Relaxed structures from a DFT study of In on Ga's site at the threading mixed (a+c) dislocation in GaN (P63mc)

They can include metastable forms and reference structures, such as a clean host or a free molecule. Learned potentials proposed many of the starting structures, and made any amorphous part.

The defect in the dipole's cell (Ga335InN336), relaxed in r2SCAN:
672
Lattice="19.2073 -19.3712 2.4399 18.9034 19.3712 -3.2153 0 0 10.3674" pbc="T T T"
N 16.96 11.995 -1.863
N 21.711 9.214 -1.774
N 20.174 11.984 -1.753
N 23.34 11.994 -1.791
N 15.496 14.845 -1.772
Ga 13.679 10.165 -1.56
N 18.741 14.769 -1.643
N 21.931 14.762 -1.63
Ga 28.04 7.448 -1.507
Ga 26.45 10.162 -1.371
N 20.64 17.536 -1.422
N 17.465 17.574 -1.426
Ga 16.894 10.118 -1.275
Ga 15.344 12.945 -1.309
Ga 24.911 7.425 -1.2
Ga 23.3 10.158 -1.178
Ga 24.941 12.914 -1.184
Ga 26.617 4.717 -1.125
Ga 18.547 7.35 -1.141
Ga 21.756 7.388 -1.084
Ga 20.116 10.132 -1.147
Ga 18.579 12.898 -1.121
Ga 21.779 12.906 -1.085
Ga 17.166 15.7 -0.982
Ga 20.334 4.613 -0.912
Ga 23.509 4.648 -0.937
Ga 20.371 15.672 -0.929
Ga 28.591 2.09 -0.789
Ga 25.457 1.914 -0.692
Ga 19.094 18.453 -0.702
Ga 35.356 0.996 -0.613
Ga 32.208 1.271 -0.605
Ga 19.14 1.823 -0.623
Ga 22.3 1.866 -0.631
Ga 30.319 -0.506 -0.48
N 32.565 4.784 -0.372
Ga 24.216 -0.888 -0.323
Ga 27.361 -0.807 -0.336
N 7.081 4.638 -0.282
Ga 12.851 0.537 -0.127
Ga 34.171 3.792 -0.111
N 10.355 4.573 -0.114
N 8.859 7.39 -0.068
Ga 26.207 -3.63 0.015
Ga 9.885 0.84 0.031
Ga 6.738 0.911 0.04
Ga 3.576 0.92 0.055
N 10.518 10.195 0.084
N 31.35 -4.362 0.207
N 12.118 7.32 0.215
Ga 16.79 -3.8 0.316
Ga 29.487 -3.557 0.285
Ga 5.447 3.695 0.264
Ga 8.656 3.663 0.33
N 29.552 4.798 0.269
N 13.719 4.406 0.402
N 27.979 7.47 0.433
N 13.724 10.173 0.413
Ga 7.209 6.466 0.451
Ga 11.928 3.574 0.556
Ga 10.428 6.411 0.636
N 15.329 7.282 0.588
N 26.405 10.183 0.573
Ga 31.288 -6.285 0.717
N 12.202 -4.773 0.724
Ga 31.187 4.079 0.716
N 24.89 7.418 0.745
N 16.918 10.124 0.691
N 15.38 12.968 0.658
Ga 15.396 -6.588 0.832
N 26.592 4.69 0.817
N 18.565 7.331 0.822
N 20.116 10.135 0.811
N 23.278 10.167 0.772
N 18.577 12.917 0.839
N 24.896 12.946 0.765
N 10.642 -7.438 0.883
N 17.128 4.504 0.926
Ga 29.604 6.604 0.885
N 21.759 7.375 0.87
Ga 12.08 9.203 0.858
N 21.753 12.928 0.868
N 33.495 -1.653 1.03
N 20.361 4.581 1.048
N 23.521 4.622 1.014
Ga 13.673 6.288 1.014
N 17.143 15.729 0.977
N 20.334 15.706 1.027
Ga 28.017 9.273 1.06
Ga 13.697 12.049 1.062
N 7.551 -7.388 1.235
Ga 13.844 -4.064 1.184
Ga 33.1 -3.544 1.247
N 28.646 2.008 1.161
Ga 15.276 9.173 1.186
Ga 12.275 -6.585 1.333
N 9.227 -4.667 1.266
N 35.364 1.033 1.344
N 32.238 1.341 1.333
N 19.167 1.779 1.336
N 22.33 1.833 1.326
N 25.492 1.875 1.266
Ga 26.5 6.533 1.315
Ga 24.878 9.249 1.342
N 19.05 18.495 1.252
N 30.295 -0.532 1.445
N 16.011 1.635 1.351
Ga 28.192 3.836 1.409
Ga 16.951 6.399 1.403
Ga 18.51 9.199 1.404
Ga 16.935 11.981 1.356
Ga 23.342 11.991 1.442
Ga 15.45 14.804 1.4
Ga 10.691 -9.241 1.499
N 6.164 -4.609 1.497
Ga 20.188 6.451 1.549
Ga 23.369 6.48 1.52
Ga 21.716 9.225 1.456
Ga 20.16 11.976 1.473
N 11.204 -1.987 1.562
N 24.237 -0.924 1.631
N 27.367 -0.85 1.613
Ga 15.605 3.508 1.586
Ga 18.713 14.745 1.569
Ga 21.911 14.746 1.598
N 8.062 -1.851 1.683
N 14.763 -1.368 1.703
N 17.901 -1.059 1.722
N 21.078 -0.966 1.661
Ga 18.809 3.652 1.744
Ga 25.134 3.734 1.683
Ga 9.164 -6.505 1.779
Ga 10.831 -3.825 1.848
N 4.902 -1.833 1.763
Ga 35.152 -0.853 1.761
N 12.834 0.567 1.802
Ga 21.995 3.698 1.769
N 34.143 3.869 1.823
Ga 17.437 17.537 1.795
Ga 20.61 17.514 1.803
N 23.022 -3.712 1.939
Ga 32.114 -0.581 1.896
N 19.868 -3.751 2.018
N 26.221 -3.674 1.972
N 3.599 0.942 2.01
N 6.761 0.938 1.995
N 9.9 0.88 1.982
Ga 23.966 0.951 2.045
Ga 27.151 1.037 1.987
Ga 30.357 1.474 2.033
N 23.073 -14.725 2.124
Ga 7.77 -3.71 2.134
Ga 17.669 0.829 2.103
Ga 20.804 0.91 2.078
Ga 33.852 2.016 2.135
N 19.906 -14.716 2.195
N 24.827 -11.971 2.249
N 21.619 -6.488 2.185
N 24.81 -6.461 2.163
N 29.47 -3.555 2.206
Ga 14.655 0.575 2.248
N 5.47 3.717 2.221
N 21.631 -11.979 2.27
N 23.266 -9.226 2.257
N 26.483 -9.203 2.312
N 28.049 -6.406 2.306
N 16.768 -3.884 2.253
Ga 4.637 -3.692 2.257
N 8.687 3.697 2.293
N 16.786 -14.652 2.39
N 18.475 -11.967 2.434
N 20.091 -9.247 2.358
N 18.471 -6.539 2.371
Ga 19.552 -1.885 2.438
Ga 22.711 -1.84 2.38
Ga 25.873 -1.79 2.373
Ga 29.036 -1.658 2.36
Ga 12.88 -1.402 2.405
Ga 9.709 -1.004 2.385
N 7.228 6.482 2.41
Ga 19.62 -18.446 2.533
Ga 16.39 -2.037 2.532
Ga 3.355 -0.923 2.494
Ga 6.526 -0.931 2.452
N 11.962 3.595 2.514
N 31.064 3.759 2.531
N 16.935 -9.257 2.619
N 10.463 6.427 2.602
Ga 21.48 -15.682 2.728
N 31.34 -6.32 2.69
Ga 21.484 -4.624 2.685
Ga 24.653 -4.586 2.658
Ga 11.565 1.699 2.713
Ga 2.051 1.848 2.738
Ga 5.217 1.849 2.713
Ga 8.388 1.816 2.725
Ga 18.344 -15.667 2.845
N 15.333 -11.935 2.755
Ga 23.233 -7.373 2.839
N 15.337 -6.561 2.771
Ga 27.89 -4.506 2.782
N 29.543 6.539 2.823
N 12.115 9.194 2.831
Ga 20.064 -12.916 2.944
Ga 23.223 -12.908 2.852
Ga 21.695 -10.153 2.937
Ga 24.871 -10.128 2.907
Ga 20.085 -7.411 2.949
Ga 26.436 -7.332 2.89
Ga 18.385 -4.685 2.856
Ga 7.099 4.61 2.94
Ga 32.671 4.684 2.875
Ga 28.08 -10.12 3.027
N 13.784 -9.24 3.012
N 13.726 -3.781 3.002
N 13.735 6.296 2.992
N 27.969 9.242 3.001
N 13.724 12.066 3.031
Ga 18.551 -10.162 3.119
Ga 29.67 -7.286 3.121
Ga 10.361 4.53 3.098
Ga 8.845 7.371 3.148
Ga 16.939 -12.882 3.182
N 12.201 -11.895 3.202
Ga 16.966 -7.441 3.234
N 33.105 -3.542 3.221
N 15.308 9.171 3.157
N 12.213 -6.528 3.273
Ga 15.316 -4.722 3.328
N 28.094 3.743 3.348
N 26.445 6.488 3.258
N 24.851 9.232 3.288
Ga 10.474 10.176 3.298
N 16.958 11.997 3.324
Ga 15.411 -10.143 3.449
N 10.634 -9.208 3.44
Ga 31.339 -4.455 3.356
N 16.978 6.379 3.369
Ga 12.079 7.297 3.424
N 18.525 9.195 3.366
N 21.711 9.214 3.409
N 20.175 11.983 3.43
N 23.341 11.993 3.392
N 15.544 14.844 3.384
N 15.539 3.519 3.523
Ga 29.697 4.745 3.513
N 20.179 6.427 3.506
N 23.336 6.448 3.471
N 18.763 14.765 3.532
Ga 13.829 -12.801 3.598
N 25.067 3.681 3.629
Ga 13.758 4.418 3.639
Ga 13.677 10.166 3.626
N 21.938 14.76 3.552
Ga 13.838 -7.446 3.67
N 9.104 -6.464 3.722
N 35.111 -0.817 3.711
N 18.766 3.62 3.702
N 21.944 3.655 3.723
Ga 28.04 7.448 3.676
N 10.736 -3.74 3.784
N 32.081 -0.57 3.833
Ga 15.295 7.291 3.799
Ga 26.45 10.162 3.812
N 20.645 17.537 3.76
N 17.474 17.58 3.759
Ga 12.264 -10.107 3.87
N 27.081 0.98 3.947
Ga 16.893 10.118 3.908
Ga 15.339 12.945 3.873
Ga 12.35 -4.729 3.97
N 20.749 0.86 4.031
N 23.902 0.898 4.001
N 30.29 1.357 3.972
Ga 18.546 7.351 4.043
Ga 24.911 7.424 3.983
Ga 20.116 10.131 4.037
Ga 23.3 10.157 4.005
Ga 24.942 12.914 4
Ga 10.707 -7.418 4.127
N 7.703 -3.66 4.08
N 17.62 0.788 4.053
N 33.843 2.093 4.083
Ga 17.082 4.555 4.14
Ga 26.617 4.717 4.058
Ga 21.756 7.388 4.099
Ga 18.582 12.895 4.063
Ga 21.78 12.905 4.098
N 4.585 -3.652 4.208
Ga 33.458 -1.74 4.22
N 14.617 0.547 4.182
Ga 23.508 4.648 4.247
Ga 17.226 15.705 4.211
N 22.656 -1.891 4.335
N 25.818 -1.846 4.328
N 28.957 -1.744 4.312
N 12.825 -1.328 4.341
N 9.65 -0.953 4.344
Ga 20.333 4.613 4.271
Ga 20.387 15.673 4.255
N 19.499 -1.939 4.392
N 3.304 -0.882 4.448
N 6.468 -0.885 4.408
Ga 28.589 2.09 4.394
N 19.637 -18.419 4.489
Ga 7.577 -7.387 4.476
Ga 9.256 -4.692 4.51
N 16.387 -2.115 4.482
Ga 25.454 1.915 4.49
Ga 19.106 18.459 4.483
N 21.429 -4.666 4.637
N 24.614 -4.623 4.617
Ga 35.34 0.978 4.559
Ga 32.205 1.262 4.576
Ga 15.986 1.712 4.574
Ga 19.139 1.823 4.56
Ga 22.297 1.867 4.552
N 21.496 -15.66 4.681
Ga 6.157 -4.624 4.732
N 27.851 -4.559 4.742
Ga 30.31 -0.512 4.705
N 11.502 1.782 4.671
N 2.002 1.889 4.691
N 5.172 1.889 4.668
N 8.348 1.864 4.681
N 18.345 -15.639 4.793
N 23.23 -12.893 4.806
N 23.208 -7.391 4.793
N 18.306 -4.743 4.801
Ga 11.151 -2.074 4.796
Ga 27.342 -0.801 4.843
N 32.567 4.784 4.811
N 20.054 -12.901 4.893
N 21.678 -10.153 4.887
N 24.873 -10.128 4.864
N 20.039 -7.432 4.896
N 26.43 -7.352 4.853
Ga 8.03 -1.884 4.91
Ga 14.734 -1.285 4.941
Ga 17.88 -0.997 4.944
Ga 21.052 -0.926 4.888
Ga 24.208 -0.887 4.859
N 7.08 4.636 4.902
N 28.096 -10.128 4.992
Ga 4.873 -1.854 4.99
N 16.909 -12.86 5.123
N 18.514 -10.162 5.063
N 29.681 -7.325 5.088
Ga 12.851 0.537 5.057
Ga 34.169 3.787 5.072
N 10.354 4.572 5.069
N 8.856 7.385 5.116
N 16.897 -7.472 5.177
Ga 22.993 -3.678 5.167
Ga 26.177 -3.634 5.196
Ga 9.885 0.84 5.214
Ga 3.573 0.919 5.238
Ga 6.736 0.911 5.224
Ga 18.101 -17.502 5.251
N 15.198 -4.814 5.265
N 31.154 -4.455 5.256
Ga 19.853 -3.711 5.251
N 10.509 10.18 5.271
Ga 19.956 -14.754 5.43
Ga 23.107 -14.753 5.354
N 15.355 -10.161 5.39
Ga 21.616 -6.463 5.417
Ga 24.79 -6.435 5.389
Ga 29.416 -3.553 5.353
Ga 5.445 3.694 5.447
N 12.118 7.318 5.398
N 13.762 -12.844 5.538
Ga 21.66 -11.992 5.503
Ga 24.836 -11.981 5.475
Ga 23.271 -9.218 5.487
Ga 26.467 -9.198 5.533
Ga 28.006 -6.386 5.524
Ga 16.788 -3.8 5.5
Ga 8.656 3.662 5.514
N 29.552 4.8 5.451
Ga 16.859 -14.706 5.631
Ga 20.117 -9.24 5.595
N 13.763 -7.481 5.61
Ga 18.491 -6.511 5.612
N 13.719 4.405 5.586
Ga 7.207 6.464 5.635
N 27.979 7.47 5.616
N 13.726 10.169 5.598
Ga 18.526 -11.986 5.673
Ga 11.928 3.574 5.74
N 12.201 -10.137 5.81
Ga 10.427 6.41 5.819
N 15.33 7.28 5.772
N 26.405 10.183 5.756
N 15.375 12.978 5.842
Ga 16.982 -9.268 5.861
Ga 31.241 -6.326 5.863
N 12.202 -4.773 5.908
Ga 31.188 4.082 5.897
N 24.89 7.418 5.929
N 16.918 10.124 5.874
N 24.897 12.945 5.948
Ga 15.399 -11.973 5.996
Ga 15.395 -6.588 6.016
N 26.591 4.691 6
N 18.565 7.331 6.006
Ga 12.08 9.2 6.04
N 20.116 10.134 5.994
N 23.278 10.166 5.956
N 18.578 12.918 6.023
N 10.642 -7.438 6.066
N 17.128 4.503 6.11
Ga 29.605 6.606 6.068
N 21.758 7.375 6.053
N 21.754 12.928 6.052
N 33.52 -1.588 6.19
N 20.36 4.581 6.232
N 23.52 4.623 6.198
Ga 13.673 6.287 6.198
Ga 28.017 9.274 6.244
Ga 13.686 12.049 6.242
N 17.178 15.732 6.167
N 20.346 15.706 6.211
Ga 13.842 -9.271 6.255
N 28.645 2.012 6.344
Ga 12.27 -11.933 6.445
N 7.551 -7.389 6.419
N 9.228 -4.668 6.45
Ga 13.844 -4.064 6.368
N 25.488 1.879 6.449
Ga 15.276 9.171 6.369
N 19.064 18.5 6.435
Ga 12.275 -6.585 6.517
N 35.373 1.057 6.519
N 32.241 1.351 6.516
N 16.011 1.635 6.535
N 19.166 1.779 6.52
N 22.329 1.834 6.51
Ga 26.5 6.534 6.498
Ga 24.878 9.249 6.525
Ga 16.934 11.981 6.536
Ga 33.406 -3.425 6.574
N 30.299 -0.519 6.63
Ga 28.192 3.84 6.592
Ga 16.951 6.399 6.586
Ga 18.51 9.199 6.588
Ga 21.717 9.225 6.64
Ga 23.343 11.991 6.626
Ga 15.508 14.794 6.64
Ga 10.691 -9.241 6.683
N 6.167 -4.609 6.68
N 11.204 -1.987 6.746
Ga 20.188 6.451 6.733
Ga 23.369 6.48 6.704
Ga 20.161 11.975 6.656
N 21.076 -0.966 6.845
N 24.233 -0.922 6.814
N 27.35 -0.834 6.791
Ga 15.605 3.508 6.77
Ga 18.734 14.743 6.765
Ga 21.918 14.745 6.783
N 8.063 -1.851 6.867
N 4.905 -1.832 6.946
N 14.763 -1.368 6.887
N 17.9 -1.059 6.906
Ga 35.185 -0.812 6.948
Ga 18.809 3.652 6.928
Ga 25.133 3.737 6.867
Ga 9.164 -6.506 6.963
Ga 10.832 -3.824 7.032
N 12.833 0.567 6.986
Ga 21.995 3.699 6.953
N 34.143 3.875 7.006
Ga 17.456 17.543 6.984
Ga 20.619 17.514 6.989
N 23.017 -3.711 7.123
Ga 32.117 -0.56 7.086
N 18.051 -17.455 7.204
N 19.866 -3.751 7.202
N 26.206 -3.668 7.159
N 3.601 0.944 7.193
N 6.762 0.939 7.178
N 9.9 0.881 7.166
Ga 23.965 0.953 7.229
Ga 27.146 1.048 7.172
Ga 30.361 1.491 7.217
N 23.071 -14.726 7.308
N 24.808 -6.46 7.347
Ga 7.771 -3.709 7.318
N 29.387 -3.504 7.294
Ga 17.669 0.828 7.287
Ga 20.803 0.91 7.262
Ga 33.855 2.024 7.321
N 19.902 -14.72 7.379
N 24.826 -11.972 7.433
N 23.265 -9.227 7.441
N 21.617 -6.489 7.369
N 16.767 -3.884 7.436
Ga 4.642 -3.692 7.441
Ga 14.655 0.575 7.432
N 5.471 3.719 7.405
N 21.629 -11.981 7.454
N 20.09 -9.248 7.542
N 26.482 -9.202 7.496
N 28.047 -6.397 7.492
Ga 29.013 -1.622 7.526
N 8.687 3.698 7.476
N 16.784 -14.655 7.573
N 18.474 -11.968 7.618
N 18.47 -6.54 7.555
Ga 19.551 -1.885 7.622
Ga 22.709 -1.839 7.565
Ga 25.867 -1.784 7.559
Ga 12.88 -1.402 7.589
Ga 9.709 -1.004 7.568
Ga 6.528 -0.931 7.636
N 7.231 6.486 7.595
Ga 19.614 -18.449 7.715
Ga 16.39 -2.037 7.716
Ga 3.36 -0.922 7.677
N 11.961 3.596 7.698
N 31.063 3.759 7.713
N 16.935 -9.257 7.803
N 31.327 -6.396 7.83
Ga 24.646 -4.585 7.844
N 10.463 6.429 7.786
Ga 21.478 -15.683 7.911
N 15.334 -11.936 7.938
Ga 21.482 -4.624 7.87
Ga 11.565 1.699 7.897
Ga 8.389 1.817 7.908
Ga 2.055 1.85 7.922
Ga 5.218 1.851 7.897
Ga 18.339 -15.673 8.026
Ga 23.222 -12.909 8.036
Ga 23.232 -7.373 8.022
N 15.337 -6.561 7.955
Ga 18.384 -4.685 8.04
Ga 27.872 -4.493 7.96
N 29.543 6.539 8.006
N 12.118 9.196 8.013
Ga 20.062 -12.918 8.127
Ga 21.694 -10.154 8.12
Ga 24.871 -10.128 8.09
Ga 20.085 -7.411 8.132
Ga 26.435 -7.33 8.072
Ga 7.101 4.613 8.124
Ga 32.67 4.685 8.059
Ga 28.075 -10.126 8.213
N 13.785 -9.241 8.195
N 13.725 -3.781 8.186
N 13.735 6.297 8.176
N 27.968 9.243 8.185
N 13.726 12.064 8.22
Ga 18.55 -10.163 8.303
Ga 29.668 -7.303 8.304
Ga 10.361 4.531 8.282
Ga 8.849 7.378 8.333
N 15.31 9.17 8.341
Ga 16.938 -12.884 8.365
N 12.202 -11.895 8.386
Ga 16.965 -7.441 8.418
In 31.225 -4.293 8.38
N 26.445 6.488 8.442
N 12.213 -6.529 8.456
Ga 15.315 -4.723 8.512
N 33.269 -3.44 8.465
N 28.095 3.744 8.531
N 18.526 9.195 8.55
N 24.851 9.232 8.472
Ga 10.489 10.194 8.483
Ga 15.412 -10.143 8.632
N 10.635 -9.208 8.624
N 16.979 6.378 8.553
Ga 12.079 7.299 8.608
N 15.539 3.519 8.707
Ga 29.697 4.745 8.697
N 20.179 6.426 8.69
N 23.336 6.448 8.654
Ga 13.829 -12.801 8.782
N 25.068 3.681 8.814
Ga 13.758 4.419 8.823
Ga 13.838 -7.446 8.854
N 9.104 -6.464 8.906
N 35.149 -0.782 8.897
N 18.767 3.62 8.886
N 21.945 3.655 8.907
N 10.736 -3.74 8.967
N 32.099 -0.563 9.019
Ga 15.295 7.291 8.983
Ga 12.264 -10.107 9.054
N 27.086 0.979 9.133
Ga 12.35 -4.729 9.154
N 17.621 0.787 9.237
N 20.751 0.86 9.215
N 23.905 0.897 9.185
N 30.296 1.363 9.156
Ga 10.708 -7.418 9.311
N 7.705 -3.66 9.264
N 33.849 2.098 9.27
Ga 17.083 4.555 9.323
N 4.59 -3.652 9.392
Ga 33.515 -1.68 9.445
N 14.618 0.547 9.365
N 22.663 -1.891 9.519
N 25.832 -1.844 9.514
N 28.981 -1.747 9.486
N 12.826 -1.328 9.524
N 9.651 -0.953 9.528
N 19.502 -1.939 9.576
N 3.309 -0.881 9.631
N 6.47 -0.884 9.591
N 19.64 -18.414 9.672
Ga 7.577 -7.388 9.66
Ga 9.257 -4.693 9.694
N 16.389 -2.115 9.666
N 21.438 -4.664 9.822
N 24.636 -4.619 9.803
Ga 15.987 1.712 9.757
N 21.497 -15.658 9.864
Ga 6.16 -4.624 9.916
N 27.925 -4.543 9.936
N 11.503 1.782 9.855
N 2.007 1.891 9.875
N 5.175 1.89 9.851
N 8.349 1.865 9.865
N 18.348 -15.632 9.975
N 23.232 -12.891 9.99
N 24.877 -10.123 10.048
N 23.214 -7.387 9.977
N 26.443 -7.343 10.036
N 18.31 -4.742 9.985
Ga 11.152 -2.074 9.98
N 20.056 -12.898 10.076
N 21.68 -10.15 10.071
N 20.041 -7.43 10.08
Ga 8.032 -1.884 10.094
Ga 14.735 -1.285 10.125
Ga 17.882 -0.997 10.128
Ga 21.056 -0.927 10.072
N 18.515 -10.161 10.247
N 28.105 -10.116 10.179
Ga 4.877 -1.854 10.175
N 16.909 -12.858 10.306
N 29.717 -7.287 10.282
Ga 18.109 -17.492 10.436
N 16.898 -7.471 10.361
N 15.2 -4.813 10.449
Ga 19.857 -3.711 10.435
Ga 23.004 -3.678 10.351
Ga 23.109 -14.751 10.537
Ga 19.958 -14.751 10.613
N 15.356 -10.16 10.573
Ga 21.62 -6.462 10.601
Ga 24.797 -6.433 10.574
N 13.761 -12.843 10.722
Ga 21.661 -11.989 10.687
Ga 24.838 -11.978 10.659
Ga 23.274 -9.215 10.671
Ga 26.472 -9.193 10.718
Ga 28.023 -6.383 10.71
Ga 16.86 -14.702 10.815
Ga 20.118 -9.238 10.779
N 13.764 -7.48 10.794
Ga 18.493 -6.511 10.795
Ga 18.526 -11.985 10.857
N 12.201 -10.137 10.993
Ga 16.983 -9.267 11.045
Ga 15.399 -11.972 11.18
Ga 13.842 -9.27 11.439
Ga 12.27 -11.933 11.629
N 18.062 -17.444 12.389
